Relaxed crystal structures

Cu2NiO4 (C2/c), relaxed in r2SCAN+U+rVV10:
{"group": "C2/c", "cell": {"a": 7.323, "b": 9.568, "c": 5.257, "beta": 133.33}, "sites": [["Cu", "4a", 0, 0, 0], ["Cu", "4c", 0.25, 0.25, 0], ["Ni", "4e", 0, 0.4173, 0.25], ["O", "8f", 0.176, 0.1627, 0.6329], ["O", "8f", 0.1993, 0.417, 0.7782]]}

NaNi2CoO6 (P2/m), relaxed in r2SCAN+U+rVV10:
{"group": "P2/m", "cell": {"a": 4.791, "b": 8.366, "c": 11.283, "beta": 106.65}, "sites": [["Na", "1a", 0, 0, 0], ["Na", "1c", 0, 0, 0.5], ["Na", "2k", 0, 0.3348, 0.5], ["Co", "2n", -0.0015, 0.5, 0.2459], ["Co", "2m", 0.501, 0, 0.252], ["Ni", "4o", 0.0002, 0.1674, 0.25], ["Ni", "4o", 0.4994, 0.3337, 0.2493], ["O", "2m", 0.2225, 0, 0.3414], ["O", "4o", 0.2253, 0.3324, 0.3389], ["O", "2n", 0.7242, 0.5, 0.3392], ["O", "4o", 0.7331, 0.1695, 0.3421], ["O", "2m", 0.779, 0, 0.1619], ["O", "4o", 0.7702, 0.3297, 0.1607], ["O", "2n", 0.281, 0.5, 0.1607], ["O", "4o", 0.2728, 0.1674, 0.1622]]}

NaNi2AlO6 (P2/m), relaxed in r2SCAN+U+rVV10:
{"group": "P2/m", "cell": {"a": 4.795, "b": 8.354, "c": 11.285, "beta": 105.53}, "sites": [["Na", "1a", 0, 0, 0], ["Na", "1c", 0, 0, 0.5], ["Na", "2k", 0, 0.3339, 0.5], ["Al", "2n", 1.0014, 0.5, 0.2387], ["Al", "2m", 0.5071, 0, 0.2523], ["Ni", "4o", 0.0071, 0.1674, 0.2511], ["Ni", "4o", 0.5066, 0.3336, 0.2499], ["O", "2m", 0.2265, 0, 0.3422], ["O", "4o", 0.2257, 0.3346, 0.3375], ["O", "2n", 0.7309, 0.5, 0.3379], ["O", "4o", 0.7343, 0.1685, 0.3427], ["O", "2m", 0.7896, 0, 0.1637], ["O", "4o", 0.7789, 0.3271, 0.1606], ["O", "2n", 0.2976, 0.5, 0.16], ["O", "4o", 0.2817, 0.1676, 0.1632]]}

AgNi2AlO6 (C2/m), relaxed in r2SCAN:
{"group": "C2/m", "cell": {"a": 4.83, "b": 8.35, "c": 5.779, "beta": 102.8}, "sites": [["Ag", "2c", 0, 0, 0.5], ["Al", "2b", 0, 0.5, 0], ["Ni", "4g", 0, 0.168, 0], ["O", "4i", 0.2042, 0, 0.1744], ["O", "8j", 0.2159, 0.3331, 0.1711]]}

LiNi2AlO6 (C2/m), relaxed in r2SCAN+U+rVV10:
{"group": "C2/m", "cell": {"a": 4.808, "b": 8.263, "c": 5.046, "beta": 106.23}, "sites": [["Li", "2c", 0, 0, 0.5], ["Al", "2b", 0, 0.5, 0], ["Ni", "4g", 0, 0.1678, 0], ["O", "4i", 0.2154, 0, 0.2029], ["O", "8j", 0.2299, 0.3341, 0.1999]]}

NaNiCoO4 (C2/m), relaxed in r2SCAN+U+rVV10:
{"group": "C2/m", "cell": {"a": 9.693, "b": 5.591, "c": 11.236, "beta": 106.09}, "sites": [["Na", "2a", 0, 0, 0], ["Na", "2d", 0, 0.5, 0.5], ["Na", "4f", 0.25, 0.25, 0.5], ["Co", "8j", 0.0048, 0.25, 0.2547], ["Ni", "4i", 0.2552, 0, 0.253], ["Ni", "4i", 0.755, 0, 0.2527], ["O", "4i", 0.1214, 0, 0.3473], ["O", "4i", 0.6211, 0, 0.3484], ["O", "8j", 0.3649, 0.2492, 0.3454], ["O", "4i", 0.8922, 0, 0.1663], ["O", "4i", 0.3921, 0, 0.1666], ["O", "8j", 0.1443, 0.2491, 0.1658]]}

NaNiCoO4 (P2/m), no spin, relaxed in r2SCAN+U+rVV10:
{"group": "P2/m", "cell": {"a": 4.786, "b": 2.811, "c": 5.603, "beta": 105.8}, "sites": [["Na", "1c", 0, 0, 0.5], ["Ni", "1d", 0.5, 0, 0], ["Co", "1b", 0, 0.5, 0], ["O", "2m", 0.2263, 0, 0.1805], ["O", "2n", 0.7203, 0.5, 0.1812]]}

NaNi2AlO6 (P2/m), relaxed in r2SCAN+U+rVV10:
{"group": "P2/m", "cell": {"a": 4.789, "b": 8.348, "c": 11.164, "beta": 98.47}, "sites": [["Na", "1a", 0, 0, 0], ["Na", "1g", 0.5, 0, 0.5], ["Na", "2l", 0.5, 0.3343, 0.5], ["Al", "2n", 0.5737, 0.5, 0.242], ["Al", "2m", 0.075, 0, 0.2611], ["Ni", "4o", 0.5745, 0.1669, 0.2528], ["Ni", "4o", 0.0763, 0.3335, 0.2535], ["O", "2m", 0.7652, 0, 0.3443], ["O", "4o", 0.7688, 0.3338, 0.3388], ["O", "2n", 0.2755, 0.5, 0.3401], ["O", "4o", 0.2783, 0.1693, 0.3456], ["O", "2m", 0.377, 0, 0.1685], ["O", "4o", 0.3732, 0.3272, 0.1646], ["O", "2n", 0.8936, 0.5, 0.1648], ["O", "4o", 0.8797, 0.1666, 0.1684]]}

NaNi2CoO6 (P2/m), relaxed in r2SCAN+U+rVV10:
{"group": "P2/m", "cell": {"a": 4.791, "b": 8.361, "c": 11.026, "beta": 98.56}, "sites": [["Na", "1a", 0, 0, 0], ["Na", "1g", 0.5, 0, 0.5], ["Na", "2l", 0.5, 0.3352, 0.5], ["Co", "2n", 0.5809, 0.5, 0.2473], ["Co", "2m", 0.0818, 0, 0.2568], ["Ni", "4o", 0.5805, 0.167, 0.2506], ["Ni", "4o", 0.0814, 0.3337, 0.2514], ["O", "2m", 0.7699, 0, 0.3426], ["O", "4o", 0.7761, 0.3318, 0.3393], ["O", "2n", 0.2762, 0.5, 0.3404], ["O", "4o", 0.2854, 0.1703, 0.3437], ["O", "2m", 0.3845, 0, 0.1648], ["O", "4o", 0.3804, 0.3298, 0.1628], ["O", "2n", 0.8925, 0.5, 0.1632], ["O", "4o", 0.8864, 0.1665, 0.1653]]}

NaNi2CoO6 (Cm), relaxed in r2SCAN+U+rVV10:
{"group": "Cm", "cell": {"a": 4.793, "b": 8.296, "c": 5.807, "beta": 106.04}, "sites": [["Na", "2a", 0.668, 0, 0.505], ["Co", "2a", 0.4986, 0, -0.0033], ["Ni", "4b", 0.0018, 0.1669, 0.0037], ["O", "2a", 0.8933, 0, 0.175], ["O", "4b", 0.8919, 0.3329, 0.1757], ["O", "2a", 0.0999, 0, 0.8274], ["O", "4b", 0.114, 0.3304, 0.8275]]}

NaNi2CoO6 (I41/amd), relaxed in r2SCAN+U+rVV10:
{"group": "I4_1/amd", "origin": 2, "cell": {"a": 5.743, "c": 24.353}, "sites": [["Na", "8e", 0, 0.25, 0.2085], ["Co", "8c", 0, 0, 0], ["Ni", "16h", 0, 0.9955, 0.334], ["O", "16h", 0, 0.9626, 0.259], ["O", "16h", 0, 0.0357, 0.0797], ["O", "16h", 0, 0.0417, 0.4106]]}
